Relaxed crystal structures

SnTaO3 (C2), relaxed in r2SCAN:
{"group": "C2", "cell": {"a": 5.303, "b": 9.185, "c": 7.049, "beta": 103.35}, "sites": [["Sn", "2a", 0, 0, 0], ["Sn", "2a", 0, 0.3326, 0], ["Ta", "2b", 0, 0.1632, 0.5], ["Ta", "2b", 0, 0.5016, 0.5], ["O", "4c", 0.0486, 0.3298, 0.3336], ["O", "4c", 0.1436, 0.0267, 0.3299], ["O", "4c", 0.1517, 0.6284, 0.3395]]}
